Relaxed structures from a DFT study of SiH2N(CH3)2 adsorbed on Si-terminated hexagonal MoSi2(10-11)

They can include metastable forms and reference structures, such as a clean host or a free molecule. Learned potentials proposed many of the starting structures, and made any amorphous part.

A slab (C2H8Mo18NSi43), relaxed in rev-vdW-DF2 with the first 27 atoms held:
72
Lattice="10.3614 0 0 -1.1248 10.3002 0 0 0 22.5" pbc="T T F"
Si 4.466 0.665 6
Si 9.451 2.389 6.018
Si 7.545 4.098 6
Si 2.169 5.822 6.018
Si 0.262 7.532 6
Si 5.248 9.255 6.018
Si 1.502 1.751 6.596
Si 4.58 5.184 6.596
Si 7.659 8.617 6.596
Si 7.383 1.099 7.139
Mo 5.476 2.832 7.148
Si 0.1 4.532 7.139
Mo 8.555 6.265 7.148
Si 3.179 7.965 7.139
Mo 1.273 9.699 7.148
Mo 9.818 0.487 7.717
Mo 2.536 3.92 7.717
Mo 5.614 7.354 7.717
Si 3.408 1.566 8.296
Mo 8.417 3.292 8.287
Si 6.487 4.999 8.296
Mo 1.134 6.726 8.287
Si -0.796 8.433 8.296
Mo 4.213 10.159 8.287
Si 0.491 2.657 8.839
Si 3.57 6.09 8.839
Si 6.649 9.524 8.839
Si 1.374 0.379 9.364
Si 6.355 2.094 9.431
Si 4.471 3.798 9.37
Si 9.446 5.539 9.425
Si 7.555 7.239 9.373
Si 2.168 8.972 9.443
Si 8.764 1.48 10.084
Si 1.487 4.912 10.08
Si 4.574 8.341 10.07
Mo 2.341 2.55 10.468
Mo 5.439 5.981 10.461
Mo 8.514 9.425 10.479
Si 7.352 4.266 10.576
Si 0.079 7.706 10.588
Si 4.276 0.795 10.663
Mo 6.724 0.188 11.183
Mo 9.777 3.637 11.172
Mo 2.508 7.052 11.174
Mo 5.256 3.048 11.609
Mo 8.347 6.484 11.62
Mo 1.056 9.917 11.665
Si 0.316 1.297 11.836
Si 3.376 4.687 11.845
Si 6.469 8.146 11.822
Si 7.659 2.423 12.227
Si 0.397 5.852 12.229
Si 3.492 9.162 12.423
Si 4.601 6.801 12.743
Si 8.796 0.071 12.823
Si 3.157 1.833 12.787
Si 1.443 3.494 12.827
Si 6.33 5.146 12.823
Si 9.277 8.591 12.806
Si 1.331 9.439 14.135
H 4.91 1.101 14.367
N 3.258 9.326 14.396
H 1.023 8.096 14.743
H 3.101 7.258 14.912
H 6.153 0.009 15.028
C 5.07 0.207 14.981
H 2.077 0.126 15.205
H 4.669 8.028 15.332
C 3.579 8.175 15.276
H 4.684 0.393 15.995
H 3.189 8.391 16.286

A slab (C2H8Mo18NSi43), relaxed in rev-vdW-DF2 with the first 27 atoms held:
72
Lattice="10.3614 0 0 -1.1248 10.3002 0 0 0 22.5" pbc="T T F"
Si 4.466 0.665 6
Si 9.451 2.389 6.018
Si 7.545 4.098 6
Si 2.169 5.822 6.018
Si 0.262 7.532 6
Si 5.248 9.255 6.018
Si 1.502 1.751 6.596
Si 4.58 5.184 6.596
Si 7.659 8.617 6.596
Si 7.383 1.099 7.139
Mo 5.476 2.832 7.148
Si 0.1 4.532 7.139
Mo 8.555 6.265 7.148
Si 3.179 7.965 7.139
Mo 1.273 9.699 7.148
Mo 9.818 0.487 7.717
Mo 2.536 3.92 7.717
Mo 5.614 7.354 7.717
Si 3.408 1.566 8.296
Mo 8.417 3.292 8.287
Si 6.487 4.999 8.296
Mo 1.134 6.726 8.287
Si -0.796 8.433 8.296
Mo 4.213 10.159 8.287
Si 0.491 2.657 8.839
Si 3.57 6.09 8.839
Si 6.649 9.524 8.839
Si 1.394 0.37 9.36
Si 6.35 2.094 9.439
Si 4.461 3.791 9.387
Si 9.446 5.538 9.417
Si 7.545 7.236 9.37
Si 2.171 8.957 9.417
Si 8.745 1.49 10.064
Si 1.504 4.918 10.079
Si 4.573 8.339 10.085
Mo 2.368 2.544 10.496
Mo 5.423 5.97 10.48
Mo 8.486 9.437 10.5
Si 4.24 0.785 10.627
Si 7.351 4.268 10.572
Si 0.064 7.691 10.555
Mo 9.805 3.651 11.134
Mo 6.7 0.206 11.227
Mo 2.5 7.055 11.193
Mo 8.331 6.485 11.608
Mo 1.023 9.871 11.582
Mo 5.33 3.022 11.679
Si 0.236 1.271 11.797
Si 3.423 4.685 11.844
Si 6.448 8.138 11.833
Si 0.349 5.903 12.236
Si 7.825 2.519 12.254
Si 3.419 9.162 12.394
Si 1.445 3.626 12.803
Si 6.301 5.179 12.841
Si 4.566 6.83 12.79
Si 9.367 8.566 12.812
Si 8.797 0.056 12.886
Si 2.521 1.569 12.904
H 4.622 2.162 13.305
Si 5.896 1.052 13.421
N 3.805 9.825 14.216
H 5.808 9.056 14.409
H 6.546 1.484 14.702
H 1.756 10.258 14.668
C 4.885 9.143 14.995
C 2.673 9.943 15.174
H 4.552 8.134 15.28
H 2.488 8.959 15.634
H 5.093 9.733 15.901
H 4.057 0.368 15.962

A slab (C2H8Mo18NSi43), relaxed in rev-vdW-DF2 with the first 27 atoms held:
72
Lattice="10.3614 0 0 -1.1248 10.3002 0 0 0 22.5" pbc="T T F"
Si 4.466 0.665 6
Si 9.451 2.389 6.018
Si 7.545 4.098 6
Si 2.169 5.822 6.018
Si 0.262 7.532 6
Si 5.248 9.255 6.018
Si 1.502 1.751 6.596
Si 4.58 5.184 6.596
Si 7.659 8.617 6.596
Si 7.383 1.099 7.139
Mo 5.476 2.832 7.148
Si 0.1 4.532 7.139
Mo 8.555 6.265 7.148
Si 3.179 7.965 7.139
Mo 1.273 9.699 7.148
Mo 9.818 0.487 7.717
Mo 2.536 3.92 7.717
Mo 5.614 7.354 7.717
Si 3.408 1.566 8.296
Mo 8.417 3.292 8.287
Si 6.487 4.999 8.296
Mo 1.134 6.726 8.287
Si -0.796 8.433 8.296
Mo 4.213 10.159 8.287
Si 0.491 2.657 8.839
Si 3.57 6.09 8.839
Si 6.649 9.524 8.839
Si 1.386 0.369 9.379
Si 6.367 2.096 9.418
Si 4.465 3.8 9.374
Si 9.452 5.514 9.401
Si 7.549 7.235 9.355
Si 2.16 8.964 9.422
Si 4.543 8.345 10.045
Si 8.786 1.468 10.069
Si 1.51 4.906 10.077
Mo 2.347 2.55 10.491
Mo 5.388 5.998 10.51
Mo 8.534 9.4 10.544
Si 4.294 0.837 10.579
Si 7.342 4.241 10.554
Si 0.031 7.702 10.581
Mo 6.738 0.192 11.148
Mo 9.785 3.61 11.173
Mo 2.457 7.087 11.241
Mo 5.267 3.052 11.604
Mo 8.283 6.421 11.573
Mo 1.176 9.942 11.652
Si 0.304 1.235 11.827
Si 6.346 8.106 11.799
Si 3.385 4.717 11.882
Si 7.657 2.428 12.228
Si 0.32 5.793 12.164
Si 3.62 9.303 12.231
Si 3.258 1.818 12.816
Si 1.493 3.463 12.847
Si 6.286 5.118 12.809
Si 8.708 0.089 12.857
Si 4.541 6.889 12.92
Si 8.581 8.29 13.05
Si 1.242 8.157 13.423
H 0.902 9.864 13.424
N -0.464 8.143 14.442
H 9.636 6.027 14.592
H 2.076 8.111 14.673
H -0.391 10.246 14.848
C -0.647 6.902 15.249
C -0.477 9.297 15.391
H 8.791 6.976 15.844
H 0.217 6.785 15.922
H 8.932 9.294 15.943
H 0.36 9.202 16.099

A slab (C2H8Mo18NSi43), relaxed in rev-vdW-DF2 with the first 27 atoms held:
72
Lattice="10.3614 0 0 -1.1248 10.3002 0 0 0 22.5" pbc="T T F"
Si 4.466 0.665 6
Si 9.451 2.389 6.018
Si 7.545 4.098 6
Si 2.169 5.822 6.018
Si 0.262 7.532 6
Si 5.248 9.255 6.018
Si 1.502 1.751 6.596
Si 4.58 5.184 6.596
Si 7.659 8.617 6.596
Si 7.383 1.099 7.139
Mo 5.476 2.832 7.148
Si 0.1 4.532 7.139
Mo 8.555 6.265 7.148
Si 3.179 7.965 7.139
Mo 1.273 9.699 7.148
Mo 9.818 0.487 7.717
Mo 2.536 3.92 7.717
Mo 5.614 7.354 7.717
Si 3.408 1.566 8.296
Mo 8.417 3.292 8.287
Si 6.487 4.999 8.296
Mo 1.134 6.726 8.287
Si -0.796 8.433 8.296
Mo 4.213 10.159 8.287
Si 0.491 2.657 8.839
Si 3.57 6.09 8.839
Si 6.649 9.524 8.839
Si 1.391 0.37 9.361
Si 6.374 2.095 9.434
Si 4.465 3.799 9.379
Si 9.443 5.536 9.424
Si 7.546 7.237 9.377
Si 2.158 8.957 9.417
Si 8.774 1.48 10.071
Si 1.491 4.919 10.073
Si 4.571 8.334 10.076
Mo 2.382 2.56 10.48
Mo 5.428 5.966 10.495
Mo 8.475 9.429 10.499
Si 4.249 0.772 10.569
Si 7.362 4.265 10.604
Si 0.062 7.708 10.569
Mo 6.673 0.221 11.22
Mo 9.822 3.63 11.164
Mo 2.492 7.067 11.176
Mo 8.348 6.49 11.615
Mo 1.042 9.918 11.578
Mo 5.294 3.028 11.69
Si 0.291 1.254 11.824
Si 3.374 4.705 11.813
Si 6.445 8.16 11.839
Si 7.826 2.413 12.225
Si 0.376 5.875 12.23
Si 3.402 9.174 12.379
Si 3.028 1.691 12.787
Si 1.514 3.528 12.842
Si 4.52 6.87 12.777
Si 9.389 8.605 12.824
Si 8.77 0.048 12.889
Si 6.337 5.397 12.882
H 5.714 3.884 13.274
Si 5.615 1.12 13.388
N 3.699 9.785 14.201
H 5.738 9.163 14.433
H 1.621 10.15 14.556
H 6.272 1.545 14.675
C 4.802 9.19 15.005
C 2.514 9.817 15.097
H 4.535 8.164 15.301
H 2.325 8.801 15.479
H 3.837 0.194 15.943
H 4.955 9.803 15.906

A slab (C2H8Mo18NSi43), relaxed in rev-vdW-DF2 with the first 27 atoms held:
72
Lattice="10.3614 0 0 -1.1248 10.3002 0 0 0 22.5" pbc="T T F"
Si 4.466 0.665 6
Si 9.451 2.389 6.018
Si 7.545 4.098 6
Si 2.169 5.822 6.018
Si 0.262 7.532 6
Si 5.248 9.255 6.018
Si 1.502 1.751 6.596
Si 4.58 5.184 6.596
Si 7.659 8.617 6.596
Si 7.383 1.099 7.139
Mo 5.476 2.832 7.148
Si 0.1 4.532 7.139
Mo 8.555 6.265 7.148
Si 3.179 7.965 7.139
Mo 1.273 9.699 7.148
Mo 9.818 0.487 7.717
Mo 2.536 3.92 7.717
Mo 5.614 7.354 7.717
Si 3.408 1.566 8.296
Mo 8.417 3.292 8.287
Si 6.487 4.999 8.296
Mo 1.134 6.726 8.287
Si -0.796 8.433 8.296
Mo 4.213 10.159 8.287
Si 0.491 2.657 8.839
Si 3.57 6.09 8.839
Si 6.649 9.524 8.839
Si 1.393 0.374 9.372
Si 6.357 2.088 9.449
Si 4.468 3.804 9.362
Si 9.442 5.536 9.427
Si 7.55 7.239 9.371
Si 2.166 8.977 9.428
Si 8.762 1.484 10.113
Si 1.482 4.909 10.076
Si 4.576 8.364 10.087
Mo 2.332 2.559 10.473
Mo 5.425 6 10.475
Mo 8.508 9.416 10.458
Si 4.282 0.844 10.61
Si 7.35 4.261 10.576
Si 0.078 7.703 10.574
Mo 9.777 3.637 11.184
Mo 2.502 7.053 11.154
Mo 6.728 0.215 11.337
Mo 5.237 3.071 11.583
Mo 8.342 6.481 11.611
Mo 1.071 9.922 11.619
Si 0.344 1.312 11.834
Si 3.385 4.72 11.836
Si 6.449 8.107 11.825
Si 0.393 5.849 12.22
Si 3.427 9.205 12.24
Si 7.61 2.529 12.44
Si 7.78 10.24 12.741
Si 3.182 1.758 12.816
Si 1.493 3.487 12.837
Si 6.284 5.18 12.774
Si -0.902 8.551 12.818
Si 4.559 6.886 12.858
Si 6.419 0.48 13.886
N 7.336 2.121 14.39
H 5.074 0.768 14.5
H 5.454 3.112 14.607
H 9.307 1.358 14.744
H 5.913 9.791 14.839
C 6.4 2.994 15.149
C 8.568 2.013 15.219
H 9.008 3.016 15.336
H 6.854 3.985 15.311
H 6.197 2.525 16.125
H 8.313 1.607 16.209
